Relaxed surfaces of CrFe2O4 (P4122)

Miller indices refer to the conventional cell with roughly a = 6.0 Å, c = 8.3 Å. A slab's termination, or an adsorbate's site, needn't be the most stable one. Unless it was free, the lattice is the bulk crystal's, which may come from another functional.

A (001) slab (8 Cr, 16 Fe and 32 O atoms, net moment 16 μB), relaxed in r2SCAN+U:
56
Lattice="8.5052 0 0 0 8.5052 0 0 0 22.609" pbc="T T F"
Fe 7.025 7.879 6.717
O 7.239 5.314 6.818
O 0.991 7.633 6.817
O 2.989 0.857 6.926
O 5.478 3.386 6.89
O 5.21 7.303 6.942
Cr 1.072 1.091 7.034
O 7.567 1.2 6.983
O 0.848 3.03 7.01
Fe 7.397 3.33 7.048
Cr 5.265 5.301 7.05
O 3.33 5.528 7.11
Fe 2.937 7.441 7.068
Fe 4.23 2.144 7.698
Fe 0.094 6.151 7.916
O 0.893 1.165 8.933
Cr 7.407 1.128 9.03
O 7.545 3.115 8.999
Fe 1.131 3.183 8.955
O 5.164 5.468 8.955
O 3.241 7.332 9.024
Fe 5.257 7.542 8.974
O 7.335 7.609 8.964
O 5.421 1.022 9.064
O 3.126 3.321 9.108
O 1.212 5.211 9.145
Cr 3.187 5.328 9.058
Fe 6.303 4.238 10.023
Fe 2.05 0.02 10.08
O 7.379 0.937 10.993
O 1.168 3.236 11.038
Cr 7.44 7.435 11.043
O 5.464 7.552 10.958
O 3.294 1.142 11.102
Fe 5.385 1.075 11.146
Cr 3.154 3.13 11.072
Fe 1.004 5.221 11.128
O 3.082 5.155 11.139
O 7.494 5.432 11.077
O 0.912 7.294 11.147
O 5.145 3.093 11.169
Fe 4.347 6.612 12.188
Fe 8.483 2.114 12.405
Fe 7.19 5.321 13.034
O 7.583 7.236 12.991
Fe 3.146 0.926 13.053
O 5.102 1.228 13.091
O 3.314 3.058 13.118
Cr 5.324 3.166 13.068
Cr 1.012 7.461 13.052
O 1.226 0.871 13.21
O 7.241 3.401 13.175
O 0.957 5.459 13.16
O 5.246 5.13 13.286
O 2.987 7.449 13.286
Fe 2.772 4.883 13.384

A (001) slab with OH added as an adsorbate (8 Cr, 16 Fe, 1 H and 33 O atoms, net moment 17 μB), relaxed in r2SCAN+U with the first 15 atoms held:
58
Lattice="8.5052 0 0 0 8.5052 0 0 0 22.609" pbc="T T F"
Fe 7.025 7.879 6.717
O 7.239 5.314 6.818
O 0.991 7.633 6.817
O 2.989 0.857 6.926
O 5.478 3.386 6.89
O 5.21 7.303 6.942
Cr 1.072 1.091 7.034
O 7.567 1.2 6.983
O 0.848 3.03 7.01
Fe 7.397 3.33 7.048
Cr 5.265 5.301 7.05
O 3.33 5.528 7.11
Fe 2.937 7.441 7.068
Fe 4.23 2.144 7.698
Fe 0.094 6.151 7.916
O 0.887 1.162 8.934
Cr 7.4 1.122 9.036
O 7.542 3.108 8.999
Fe 1.132 3.184 8.954
Cr 3.192 5.334 9.03
O 5.174 5.466 8.954
O 3.24 7.339 9.02
Fe 5.252 7.524 9.003
O 7.31 7.601 8.985
O 5.414 1.001 9.09
O 3.13 3.333 9.097
O 1.223 5.211 9.136
Fe 6.319 4.238 10.039
Fe 2.057 0.037 10.089
O 7.356 0.924 11.005
O 1.178 3.244 11.038
O 3.296 1.195 11.071
Cr 3.159 3.165 11.067
Fe 1.068 5.226 11.129
O 3.132 5.218 11.072
O 7.542 5.433 11.05
O 0.907 7.299 11.125
Cr 7.427 7.425 11.063
O 5.378 7.491 11.052
Fe 5.372 1.064 11.163
O 5.146 3.107 11.174
Fe 4.248 6.371 12.185
Fe 8.464 2.093 12.439
Fe 3.156 0.978 13.019
Fe 7.312 5.319 13.005
O 7.64 7.259 12.993
Cr 1.062 7.438 13.027
O 5.103 1.295 13.094
O 3.264 3.081 13.075
Cr 5.293 3.218 13.075
O 5.372 5.234 13.135
O 0.924 5.404 13.114
O 3.079 7.524 13.065
O 1.234 0.844 13.195
O 7.22 3.388 13.178
Fe 1.948 4.082 14.106
O 1.788 3.816 15.905
H 1.069 3.292 16.265

A (001) slab with OH added as an adsorbate (8 Cr, 16 Fe, 1 H and 33 O atoms, net moment 17 μB), relaxed in r2SCAN+U with the first 15 atoms held:
58
Lattice="8.5052 0 0 0 8.5052 0 0 0 22.609" pbc="T T F"
Fe 7.025 7.879 6.717
O 7.239 5.314 6.818
O 0.991 7.633 6.817
O 2.989 0.857 6.926
O 5.478 3.386 6.89
O 5.21 7.303 6.942
Cr 1.072 1.091 7.034
O 7.567 1.2 6.983
O 0.848 3.03 7.01
Fe 7.397 3.33 7.048
Cr 5.265 5.301 7.05
O 3.33 5.528 7.11
Fe 2.937 7.441 7.068
Fe 4.23 2.144 7.698
Fe 0.094 6.151 7.916
O 0.884 1.164 8.933
Cr 7.397 1.121 9.032
O 7.541 3.109 8.998
Fe 1.129 3.187 8.958
Cr 3.192 5.332 9.031
O 5.175 5.464 8.953
O 3.241 7.338 9.02
Fe 5.253 7.521 9.001
O 7.308 7.599 8.982
O 5.41 1 9.086
O 3.128 3.33 9.104
O 1.223 5.211 9.137
Fe 6.323 4.244 10.047
Fe 2.058 0.036 10.081
O 7.347 0.921 10.996
O 1.176 3.241 11.041
O 5.376 7.49 11.05
O 3.291 1.198 11.071
Cr 3.154 3.17 11.077
Fe 1.071 5.227 11.138
O 3.139 5.218 11.072
O 7.543 5.433 11.057
O 0.905 7.31 11.124
Cr 7.427 7.422 11.062
Fe 5.365 1.065 11.157
O 5.142 3.108 11.171
Fe 4.262 6.369 12.184
Fe 8.449 2.063 12.407
Fe 3.155 0.969 13.012
Fe 7.347 5.313 13.023
O 7.636 7.266 12.991
Cr 1.061 7.432 13.029
O 5.097 1.297 13.091
O 3.267 3.098 13.096
Cr 5.307 3.221 13.067
O 5.385 5.232 13.145
O 0.929 5.423 13.096
O 3.085 7.515 13.068
O 1.241 0.861 13.212
O 7.232 3.38 13.163
Fe 2.041 4.116 14.203
O 1.379 4.435 15.87
H 1.565 3.861 16.612

A (001) slab with OH added as an adsorbate (8 Cr, 16 Fe, 1 H and 33 O atoms, net moment 17 μB), relaxed in r2SCAN+U with the first 15 atoms held:
58
Lattice="8.5052 0 0 0 8.5052 0 0 0 22.609" pbc="T T F"
Fe 7.025 7.879 6.717
O 7.239 5.314 6.818
O 0.991 7.633 6.817
O 2.989 0.857 6.926
O 5.478 3.386 6.89
O 5.21 7.303 6.942
Cr 1.072 1.091 7.034
O 7.567 1.2 6.983
O 0.848 3.03 7.01
Fe 7.397 3.33 7.048
Cr 5.265 5.301 7.05
O 3.33 5.528 7.11
Fe 2.937 7.441 7.068
Fe 4.23 2.144 7.698
Fe 0.094 6.151 7.916
O 0.887 1.162 8.934
Cr 7.4 1.122 9.037
O 7.543 3.109 8.998
Fe 1.131 3.184 8.955
Cr 3.192 5.333 9.03
O 5.174 5.466 8.954
O 3.24 7.339 9.02
Fe 5.252 7.524 9.003
O 7.31 7.601 8.986
O 5.414 1.001 9.089
O 3.129 3.332 9.096
O 1.223 5.21 9.135
Fe 6.32 4.24 10.04
Fe 2.058 0.037 10.091
O 7.355 0.924 11.005
O 1.177 3.243 11.036
O 7.541 5.433 11.05
O 3.296 1.194 11.071
Cr 3.158 3.164 11.067
Fe 1.067 5.226 11.129
O 3.131 5.218 11.07
O 0.906 7.298 11.125
Cr 7.427 7.425 11.063
O 5.378 7.491 11.052
Fe 5.372 1.065 11.164
O 5.145 3.108 11.173
Fe 4.248 6.372 12.179
Fe 8.466 2.094 12.437
Fe 3.157 0.977 13.02
Fe 7.309 5.32 13.005
O 7.639 7.258 12.993
Cr 1.063 7.436 13.027
O 5.103 1.296 13.094
O 3.262 3.081 13.074
Cr 5.292 3.22 13.074
O 5.37 5.236 13.132
O 0.923 5.403 13.116
O 3.08 7.521 13.063
O 1.236 0.841 13.194
O 7.217 3.392 13.178
Fe 1.907 4.041 14.094
O 1.672 3.681 15.868
H 0.953 3.118 16.158

A (001) slab (8 Cr, 16 Fe and 32 O atoms, net moment 12 μB), relaxed in r2SCAN+U with the first 15 atoms held:
56
Lattice="8.5052 0 0 0 8.5052 0 0 0 22.609" pbc="T T F"
Fe 7.025 7.879 6.717
O 7.239 5.314 6.818
O 0.991 7.633 6.817
O 2.989 0.857 6.926
O 5.478 3.386 6.89
O 5.21 7.303 6.942
Cr 1.072 1.091 7.034
O 7.567 1.2 6.983
O 0.848 3.03 7.01
Fe 7.397 3.33 7.048
Cr 5.265 5.301 7.05
O 3.33 5.528 7.11
Fe 2.937 7.441 7.068
Fe 4.23 2.144 7.698
Fe 0.094 6.151 7.916
O 0.888 1.164 8.933
Cr 7.4 1.127 9.028
O 7.542 3.113 8.995
Fe 1.129 3.188 8.952
Cr 3.191 5.332 9.028
O 5.172 5.469 8.953
O 3.237 7.338 9.018
Fe 5.247 7.529 8.996
O 7.306 7.604 8.979
O 5.417 1.011 9.062
O 3.134 3.326 9.089
O 1.221 5.217 9.145
Fe 6.325 4.253 10.033
Fe 2.056 0.034 10.083
O 7.361 0.935 10.992
O 1.179 3.242 11.011
O 5.366 7.49 11.046
O 3.303 1.191 11.063
Cr 3.171 3.154 11.055
Fe 1.058 5.234 11.143
O 3.133 5.215 11.062
O 7.541 5.443 11.058
O 0.902 7.306 11.134
Cr 7.417 7.439 11.056
Fe 5.383 1.062 11.152
O 5.154 3.106 11.159
Fe 4.23 6.365 12.194
Fe 8.485 2.129 12.422
Fe 3.178 0.962 13.01
Fe 7.288 5.358 13.013
O 7.6 7.321 12.98
Cr 1.029 7.492 13.034
O 5.14 1.278 13.08
O 3.34 3.025 13.102
Cr 5.33 3.207 13.059
O 5.367 5.236 13.141
O 3.066 7.527 13.072
O 1.251 0.886 13.201
O 7.238 3.416 13.176
O 0.83 5.516 13.203
Fe 2.061 4.231 13.657

A (001) slab with O added as an adsorbate (8 Cr, 16 Fe and 33 O atoms, net moment 16 μB), relaxed in r2SCAN+U with the first 15 atoms held:
57
Lattice="8.5052 0 0 0 8.5052 0 0 0 22.609" pbc="T T F"
Fe 7.025 7.879 6.717
O 7.239 5.314 6.818
O 0.991 7.633 6.817
O 2.989 0.857 6.926
O 5.478 3.386 6.89
O 5.21 7.303 6.942
Cr 1.072 1.091 7.034
O 7.567 1.2 6.983
O 0.848 3.03 7.01
Fe 7.397 3.33 7.048
Cr 5.265 5.301 7.05
O 3.33 5.528 7.11
Fe 2.937 7.441 7.068
Fe 4.23 2.144 7.698
Fe 0.094 6.151 7.916
O 0.887 1.161 8.934
Cr 7.399 1.121 9.039
O 7.54 3.108 8.997
Fe 1.131 3.182 8.954
Cr 3.193 5.334 9.028
O 5.175 5.466 8.953
O 3.24 7.34 9.02
Fe 5.252 7.524 9.004
O 7.309 7.599 8.987
O 5.412 1.001 9.09
O 3.13 3.332 9.095
O 1.225 5.21 9.132
Fe 6.321 4.242 10.046
Fe 2.058 0.036 10.093
O 7.348 0.916 11.004
O 1.176 3.242 11.03
O 3.292 1.201 11.074
Cr 3.154 3.17 11.067
Fe 1.069 5.22 11.125
O 3.134 5.222 11.068
O 7.548 5.428 11.058
O 0.909 7.295 11.126
Cr 7.429 7.421 11.066
O 5.378 7.491 11.054
Fe 5.367 1.067 11.166
O 5.142 3.113 11.176
Fe 4.249 6.375 12.181
Fe 8.459 2.092 12.44
Fe 3.147 0.985 13.024
Fe 7.32 5.312 13.02
O 7.654 7.243 12.996
Cr 1.074 7.436 13.028
O 5.086 1.312 13.095
O 3.242 3.112 13.076
Cr 5.29 3.232 13.076
O 5.38 5.245 13.127
O 0.957 5.387 13.113
O 3.087 7.533 13.056
O 1.235 0.839 13.191
O 7.212 3.391 13.176
Fe 2.1 4.238 14.142
O 2.132 4.257 15.864

A (001) slab with O added as an adsorbate (8 Cr, 16 Fe and 33 O atoms, net moment 18 μB), relaxed in r2SCAN+U with the first 15 atoms held:
57
Lattice="8.5052 0 0 0 8.5052 0 0 0 22.609" pbc="T T F"
Fe 7.025 7.879 6.717
O 7.239 5.314 6.818
O 0.991 7.633 6.817
O 2.989 0.857 6.926
O 5.478 3.386 6.89
O 5.21 7.303 6.942
Cr 1.072 1.091 7.034
O 7.567 1.2 6.983
O 0.848 3.03 7.01
Fe 7.397 3.33 7.048
Cr 5.265 5.301 7.05
O 3.33 5.528 7.11
Fe 2.937 7.441 7.068
Fe 4.23 2.144 7.698
Fe 0.094 6.151 7.916
O 0.887 1.161 8.934
Cr 7.4 1.122 9.033
O 7.54 3.109 8.998
Fe 1.131 3.185 8.956
Cr 3.191 5.333 9.031
O 5.174 5.466 8.954
O 3.24 7.339 9.02
Fe 5.252 7.525 8.996
O 7.311 7.6 8.982
O 5.413 1.003 9.085
O 3.129 3.333 9.099
O 1.222 5.211 9.137
Fe 6.318 4.24 10.047
Fe 2.058 0.035 10.095
O 7.352 0.92 10.998
O 1.176 3.242 11.036
O 5.383 7.497 11.043
O 3.293 1.197 11.074
Cr 3.157 3.164 11.071
Fe 1.064 5.222 11.133
O 3.131 5.217 11.076
O 7.543 5.431 11.054
O 0.907 7.3 11.133
Cr 7.429 7.422 11.061
Fe 5.367 1.068 11.161
O 5.147 3.107 11.181
Fe 4.26 6.385 12.166
Fe 8.45 2.078 12.404
Fe 3.155 0.978 13.026
Fe 7.312 5.318 13.015
O 7.639 7.254 12.99
Cr 1.059 7.444 13.037
O 3.076 7.522 13.045
O 5.099 1.296 13.091
O 3.26 3.086 13.082
Cr 5.298 3.216 13.085
O 5.371 5.232 13.11
O 0.935 5.405 13.121
O 1.235 0.859 13.194
O 7.232 3.391 13.174
Fe 2.212 4.347 14.153
O 2.662 4.742 15.714

A (001) slab with O added as an adsorbate (8 Cr, 16 Fe and 33 O atoms, net moment 18 μB), relaxed in r2SCAN+U with the first 15 atoms held:
57
Lattice="8.5052 0 0 0 8.5052 0 0 0 22.609" pbc="T T F"
Fe 7.025 7.879 6.717
O 7.239 5.314 6.818
O 0.991 7.633 6.817
O 2.989 0.857 6.926
O 5.478 3.386 6.89
O 5.21 7.303 6.942
Cr 1.072 1.091 7.034
O 7.567 1.2 6.983
O 0.848 3.03 7.01
Fe 7.397 3.33 7.048
Cr 5.265 5.301 7.05
O 3.33 5.528 7.11
Fe 2.937 7.441 7.068
Fe 4.23 2.144 7.698
Fe 0.094 6.151 7.916
O 0.888 1.161 8.934
Cr 7.4 1.122 9.033
O 7.541 3.109 8.998
Fe 1.131 3.184 8.956
Cr 3.191 5.332 9.031
O 5.175 5.465 8.954
O 3.24 7.339 9.021
Fe 5.253 7.525 8.997
O 7.311 7.601 8.982
O 5.413 1.004 9.085
O 3.128 3.332 9.098
O 1.223 5.211 9.137
Fe 6.318 4.238 10.048
Fe 2.057 0.034 10.095
O 7.351 0.92 10.999
O 1.175 3.241 11.035
O 5.383 7.498 11.042
O 3.292 1.196 11.073
Cr 3.156 3.163 11.071
Fe 1.064 5.221 11.133
O 3.13 5.217 11.076
O 7.544 5.431 11.053
O 0.906 7.3 11.133
Cr 7.43 7.422 11.061
Fe 5.366 1.069 11.16
O 5.144 3.106 11.179
Fe 4.261 6.387 12.164
Fe 8.449 2.078 12.405
Fe 3.154 0.976 13.025
Fe 7.31 5.316 13.013
O 7.636 7.255 12.99
Cr 1.057 7.445 13.037
O 3.073 7.522 13.042
O 5.097 1.296 13.09
O 3.257 3.085 13.081
Cr 5.295 3.217 13.084
O 5.37 5.232 13.108
O 0.933 5.405 13.123
O 1.233 0.859 13.195
O 7.229 3.389 13.175
Fe 2.239 4.374 14.147
O 2.752 4.799 15.68

A (001) slab with O2H added as an adsorbate (8 Cr, 16 Fe, 1 H and 34 O atoms, net moment 17 μB), relaxed in r2SCAN+U with the first 15 atoms held:
59
Lattice="8.5052 0 0 0 8.5052 0 0 0 22.609" pbc="T T F"
Fe 7.025 7.879 6.717
O 7.239 5.314 6.818
O 0.991 7.633 6.817
O 2.989 0.857 6.926
O 5.478 3.386 6.89
O 5.21 7.303 6.942
Cr 1.072 1.091 7.034
O 7.567 1.2 6.983
O 0.848 3.03 7.01
Fe 7.397 3.33 7.048
Cr 5.265 5.301 7.05
O 3.33 5.528 7.11
Fe 2.937 7.441 7.068
Fe 4.23 2.144 7.698
Fe 0.094 6.151 7.916
O 0.883 1.165 8.933
Cr 7.398 1.123 9.037
O 7.538 3.111 8.996
Fe 1.127 3.188 8.954
Cr 3.192 5.33 9.027
O 5.176 5.465 8.955
O 3.242 7.336 9.022
Fe 5.254 7.53 8.996
O 7.315 7.6 8.989
O 5.415 1.005 9.084
O 3.125 3.333 9.083
O 1.22 5.214 9.145
Fe 2.043 0.025 10.075
Fe 6.309 4.219 10.063
O 7.355 0.918 11.009
O 1.164 3.241 11.033
O 5.387 7.508 11.035
O 3.284 1.178 11.056
Cr 3.158 3.15 11.055
Fe 1.068 5.21 11.145
O 3.125 5.215 11.073
O 7.547 5.418 11.064
O 0.903 7.283 11.131
Cr 7.427 7.417 11.062
Fe 5.369 1.096 11.171
O 5.152 3.098 11.197
Fe 4.249 6.415 12.129
Fe 8.425 2.112 12.431
Fe 3.126 0.986 13.005
O 3.22 3.048 13.019
Fe 7.263 5.298 13.004
O 7.631 7.224 13.001
Cr 1.047 7.446 13.026
O 5.066 1.274 13.103
O 5.322 5.257 13.098
O 3.058 7.504 13.078
O 1.201 0.85 13.195
Cr 5.208 3.214 13.172
O 7.196 3.402 13.242
O 0.989 5.41 13.177
Fe 2.443 4.56 14.082
O 4.763 3.401 15.22
O 3.596 4.224 15.562
H 5.441 3.858 15.736

A (001) slab with O2H added as an adsorbate (8 Cr, 16 Fe, 1 H and 34 O atoms, net moment 17 μB), relaxed in r2SCAN+U with the first 15 atoms held:
59
Lattice="8.5052 0 0 0 8.5052 0 0 0 22.609" pbc="T T F"
Fe 7.025 7.879 6.717
O 7.239 5.314 6.818
O 0.991 7.633 6.817
O 2.989 0.857 6.926
O 5.478 3.386 6.89
O 5.21 7.303 6.942
Cr 1.072 1.091 7.034
O 7.567 1.2 6.983
O 0.848 3.03 7.01
Fe 7.397 3.33 7.048
Cr 5.265 5.301 7.05
O 3.33 5.528 7.11
Fe 2.937 7.441 7.068
Fe 4.23 2.144 7.698
Fe 0.094 6.151 7.916
O 0.883 1.165 8.934
Cr 7.396 1.123 9.04
O 7.537 3.113 8.997
Fe 1.124 3.188 8.953
Cr 3.195 5.331 9.026
O 5.178 5.463 8.955
O 3.242 7.336 9.02
Fe 5.253 7.526 9.006
O 7.312 7.6 8.991
O 5.414 1.002 9.089
O 3.125 3.333 9.08
O 1.224 5.215 9.141
Fe 2.048 0.027 10.074
Fe 6.312 4.224 10.071
O 7.353 0.919 11.009
Cr 3.161 3.149 11.044
O 1.167 3.245 11.036
O 5.38 7.501 11.049
O 3.288 1.182 11.057
Fe 1.075 5.22 11.135
O 3.131 5.215 11.067
O 7.56 5.421 11.059
O 0.906 7.29 11.131
Cr 7.425 7.42 11.066
Fe 5.37 1.092 11.177
O 5.153 3.1 11.2
Fe 4.245 6.389 12.163
Fe 8.435 2.118 12.44
Fe 3.136 0.974 13.005
O 3.213 3.058 13.018
Fe 7.306 5.301 13.004
O 7.642 7.238 13.001
Cr 1.054 7.455 13.026
O 5.062 1.292 13.112
O 5.377 5.264 13.098
O 3.065 7.517 13.075
O 1.212 0.856 13.195
Cr 5.218 3.23 13.176
O 0.984 5.412 13.177
O 7.2 3.4 13.25
Fe 2.394 4.454 14.049
O 4.766 3.487 15.221
O 3.596 4.322 15.526
H 5.458 4.026 15.629

A (001) slab with O2H added as an adsorbate (8 Cr, 16 Fe, 1 H and 34 O atoms, net moment 17 μB), relaxed in r2SCAN+U with the first 15 atoms held:
59
Lattice="8.5052 0 0 0 8.5052 0 0 0 22.609" pbc="T T F"
Fe 7.025 7.879 6.717
O 7.239 5.314 6.818
O 0.991 7.633 6.817
O 2.989 0.857 6.926
O 5.478 3.386 6.89
O 5.21 7.303 6.942
Cr 1.072 1.091 7.034
O 7.567 1.2 6.983
O 0.848 3.03 7.01
Fe 7.397 3.33 7.048
Cr 5.265 5.301 7.05
O 3.33 5.528 7.11
Fe 2.937 7.441 7.068
Fe 4.23 2.144 7.698
Fe 0.094 6.151 7.916
O 0.882 1.166 8.933
Cr 7.394 1.125 9.036
O 7.535 3.115 9
Fe 1.124 3.184 8.953
Cr 3.203 5.329 9.032
O 5.185 5.455 8.955
O 3.248 7.336 9.02
Fe 5.26 7.513 9.005
O 7.308 7.598 8.986
O 5.408 0.998 9.088
O 3.126 3.328 9.108
O 1.232 5.213 9.123
Fe 2.066 0.041 10.065
Fe 6.339 4.264 10.1
O 7.342 0.922 11.001
O 1.174 3.253 11.027
O 3.287 1.204 11.071
Cr 3.143 3.175 11.074
Fe 1.041 5.245 11.097
O 3.145 5.219 11.067
O 7.549 5.439 11.103
O 0.907 7.326 11.112
Cr 7.425 7.421 11.076
O 5.374 7.487 11.058
Fe 5.365 1.069 11.152
O 5.121 3.114 11.168
Fe 4.266 6.357 12.188
Fe 8.461 2.07 12.406
Fe 3.166 0.962 13.009
O 0.999 5.442 13.045
O 7.658 7.271 12.998
Cr 1.076 7.455 13.013
O 5.093 1.307 13.091
O 3.234 3.092 13.132
Cr 5.3 3.229 13.059
O 7.199 3.366 13.092
O 3.098 7.521 13.066
O 1.249 0.864 13.219
O 5.392 5.24 13.18
Fe 7.362 5.319 13.159
Fe 1.806 4.007 14.02
O 8.09 5.124 15.26
O 0.618 4.105 15.504
H 7.444 4.85 15.922

A (001) slab with O2H added as an adsorbate (8 Cr, 16 Fe, 1 H and 34 O atoms, net moment 17 μB), relaxed in r2SCAN+U with the first 15 atoms held:
59
Lattice="8.5052 0 0 0 8.5052 0 0 0 22.609" pbc="T T F"
Fe 7.025 7.879 6.717
O 7.239 5.314 6.818
O 0.991 7.633 6.817
O 2.989 0.857 6.926
O 5.478 3.386 6.89
O 5.21 7.303 6.942
Cr 1.072 1.091 7.034
O 7.567 1.2 6.983
O 0.848 3.03 7.01
Fe 7.397 3.33 7.048
Cr 5.265 5.301 7.05
O 3.33 5.528 7.11
Fe 2.937 7.441 7.068
Fe 4.23 2.144 7.698
Fe 0.094 6.151 7.916
O 0.883 1.165 8.934
Cr 7.395 1.123 9.038
O 7.538 3.112 8.997
Fe 1.124 3.187 8.953
Cr 3.195 5.331 9.026
O 5.178 5.463 8.955
O 3.242 7.336 9.021
Fe 5.253 7.526 9.005
O 7.312 7.6 8.991
O 5.414 1.002 9.089
O 3.125 3.332 9.081
O 1.224 5.215 9.14
Fe 2.048 0.028 10.073
Fe 6.313 4.224 10.071
O 7.351 0.918 11.009
O 1.169 3.245 11.032
Cr 3.161 3.152 11.044
O 5.378 7.501 11.049
O 3.287 1.183 11.058
Fe 1.076 5.221 11.133
O 3.129 5.214 11.066
O 7.56 5.421 11.058
O 0.905 7.29 11.13
Cr 7.423 7.418 11.066
Fe 5.368 1.09 11.175
O 5.153 3.098 11.197
Fe 4.241 6.392 12.162
Fe 8.428 2.108 12.432
Fe 3.133 0.977 13.007
O 3.213 3.06 13.022
Fe 7.303 5.298 13.004
O 7.64 7.235 13.001
Cr 1.052 7.455 13.025
O 5.064 1.291 13.109
O 5.378 5.26 13.078
O 3.063 7.52 13.079
O 1.209 0.857 13.197
Cr 5.224 3.23 13.17
O 7.203 3.398 13.242
O 0.982 5.415 13.175
Fe 2.4 4.469 14.042
O 4.743 3.455 15.211
O 3.648 4.399 15.49
H 5.444 3.861 15.738

A (001) slab (8 Cr, 16 Fe and 32 O atoms, net moment 16 μB), relaxed in r2SCAN+U with the first 15 atoms held:
56
Lattice="8.5052 0 0 0 8.5052 0 0 0 22.609" pbc="T T F"
Fe 7.025 7.879 6.717
O 7.239 5.314 6.818
O 0.991 7.633 6.817
O 2.989 0.857 6.926
O 5.478 3.386 6.89
O 5.21 7.303 6.942
Cr 1.072 1.091 7.034
O 7.567 1.2 6.983
O 0.848 3.03 7.01
Fe 7.397 3.33 7.048
Cr 5.265 5.301 7.05
O 3.33 5.528 7.11
Fe 2.937 7.441 7.068
Fe 4.23 2.144 7.698
Fe 0.094 6.151 7.916
O 0.893 1.165 8.934
Cr 7.402 1.127 9.026
O 7.548 3.117 8.999
Fe 1.134 3.178 8.952
O 5.169 5.462 8.955
O 3.238 7.33 9.022
Fe 5.253 7.529 9
O 7.329 7.607 8.964
O 5.418 1.017 9.068
O 3.13 3.324 9.109
O 1.222 5.212 9.131
Cr 3.197 5.331 9.06
Fe 6.309 4.239 10.031
Fe 2.058 0.024 10.075
O 7.374 0.936 10.987
O 1.179 3.252 11.039
Cr 7.419 7.437 11.044
O 5.439 7.537 10.984
Fe 5.379 1.051 11.144
O 3.293 1.159 11.097
Cr 3.167 3.138 11.066
Fe 1.023 5.245 11.088
O 3.085 5.16 11.142
O 7.516 5.431 11.071
O 0.908 7.304 11.141
O 5.156 3.092 11.174
Fe 8.485 2.101 12.376
Fe 4.397 6.521 12.367
Fe 3.157 0.941 13.044
Fe 7.294 5.312 13.033
O 7.581 7.267 12.985
Cr 1.009 7.494 13.041
O 5.112 1.234 13.094
O 3.34 3.064 13.127
Cr 5.36 3.16 13.071
O 1.233 0.892 13.211
O 7.272 3.38 13.175
O 0.908 5.482 13.173
O 5.364 5.135 13.302
O 2.992 7.494 13.25
Fe 2.649 4.797 13.382

A (001) slab with OH added as an adsorbate (8 Cr, 16 Fe, 1 H and 33 O atoms, net moment 17 μB), relaxed in r2SCAN+U with the first 15 atoms held:
58
Lattice="8.5052 0 0 0 8.5052 0 0 0 22.609" pbc="T T F"
Fe 7.025 7.879 6.717
O 7.239 5.314 6.818
O 0.991 7.633 6.817
O 2.989 0.857 6.926
O 5.478 3.386 6.89
O 5.21 7.303 6.942
Cr 1.072 1.091 7.034
O 7.567 1.2 6.983
O 0.848 3.03 7.01
Fe 7.397 3.33 7.048
Cr 5.265 5.301 7.05
O 3.33 5.528 7.11
Fe 2.937 7.441 7.068
Fe 4.23 2.144 7.698
Fe 0.094 6.151 7.916
O 0.886 1.182 8.935
Fe 1.122 3.21 8.934
Cr 7.401 1.139 9.015
O 7.537 3.123 8.994
O 5.173 5.461 8.951
O 3.248 7.33 9.025
Fe 5.267 7.526 8.982
O 7.348 7.62 8.983
O 5.429 1.012 9.051
O 3.103 3.319 9.087
Cr 3.19 5.323 9.054
O 1.207 5.215 9.166
Fe 2.041 0.005 10.043
Fe 6.293 4.233 10.098
O 7.398 0.983 11.028
O 5.475 7.566 10.959
O 3.269 1.144 11.073
Fe 5.337 1.107 11.135
Cr 3.174 3.135 11.059
O 5.133 3.071 11.142
O 1.111 3.213 11.067
O 3.081 5.153 11.094
O 7.517 5.439 11.076
Cr 7.441 7.418 11.06
Fe 1.053 5.248 11.186
O 0.912 7.303 11.159
Fe 8.47 2.135 12.212
Fe 4.255 6.687 12.154
Fe 3.107 1.007 13.041
O 3.257 3.025 13.041
O 7.307 3.356 13.042
Fe 7.078 5.28 13.016
O 7.594 7.154 13.004
O 1.108 0.95 13.11
O 5.07 1.181 13.07
O 5.173 5.161 13.149
Cr 1.011 7.455 13.065
Cr 5.279 3.117 13.227
O 1.141 5.483 13.172
O 2.959 7.576 13.287
Fe 2.944 4.884 13.537
O 5.124 3.34 15.082
H 5.225 2.522 15.579

A (001) slab with OH added as an adsorbate (8 Cr, 16 Fe, 1 H and 33 O atoms, net moment 17 μB), relaxed in r2SCAN+U with the first 15 atoms held:
58
Lattice="8.5052 0 0 0 8.5052 0 0 0 22.609" pbc="T T F"
Fe 7.025 7.879 6.717
O 7.239 5.314 6.818
O 0.991 7.633 6.817
O 2.989 0.857 6.926
O 5.478 3.386 6.89
O 5.21 7.303 6.942
Cr 1.072 1.091 7.034
O 7.567 1.2 6.983
O 0.848 3.03 7.01
Fe 7.397 3.33 7.048
Cr 5.265 5.301 7.05
O 3.33 5.528 7.11
Fe 2.937 7.441 7.068
Fe 4.23 2.144 7.698
Fe 0.094 6.151 7.916
O 0.889 1.18 8.934
Fe 1.129 3.207 8.929
Cr 7.402 1.139 9.015
O 7.541 3.123 8.996
O 5.173 5.463 8.952
O 3.246 7.333 9.023
Fe 5.264 7.527 8.983
O 7.345 7.621 8.978
O 5.429 1.013 9.052
O 3.107 3.322 9.095
Cr 3.191 5.327 9.058
O 1.208 5.213 9.163
Fe 2.045 0.011 10.056
Fe 6.293 4.233 10.096
O 7.4 0.983 11.023
O 5.474 7.568 10.959
O 3.272 1.145 11.08
Fe 5.337 1.11 11.134
Cr 3.18 3.137 11.066
O 5.134 3.074 11.144
O 1.119 3.215 11.069
O 3.079 5.155 11.111
O 7.516 5.438 11.071
Cr 7.438 7.418 11.055
Fe 1.044 5.251 11.173
O 0.91 7.306 11.153
Fe 8.477 2.133 12.203
Fe 4.285 6.695 12.191
O 7.315 3.344 13.035
Fe 7.107 5.274 13.021
O 7.587 7.167 12.994
O 1.109 0.949 13.108
Fe 3.112 1.006 13.052
O 5.072 1.174 13.069
O 3.266 3.029 13.055
Cr 1 7.463 13.06
Cr 5.291 3.114 13.238
O 5.2 5.157 13.162
O 1.099 5.482 13.167
O 2.952 7.567 13.29
Fe 2.911 4.893 13.492
O 5.192 3.285 15.095
H 5.355 2.463 15.564
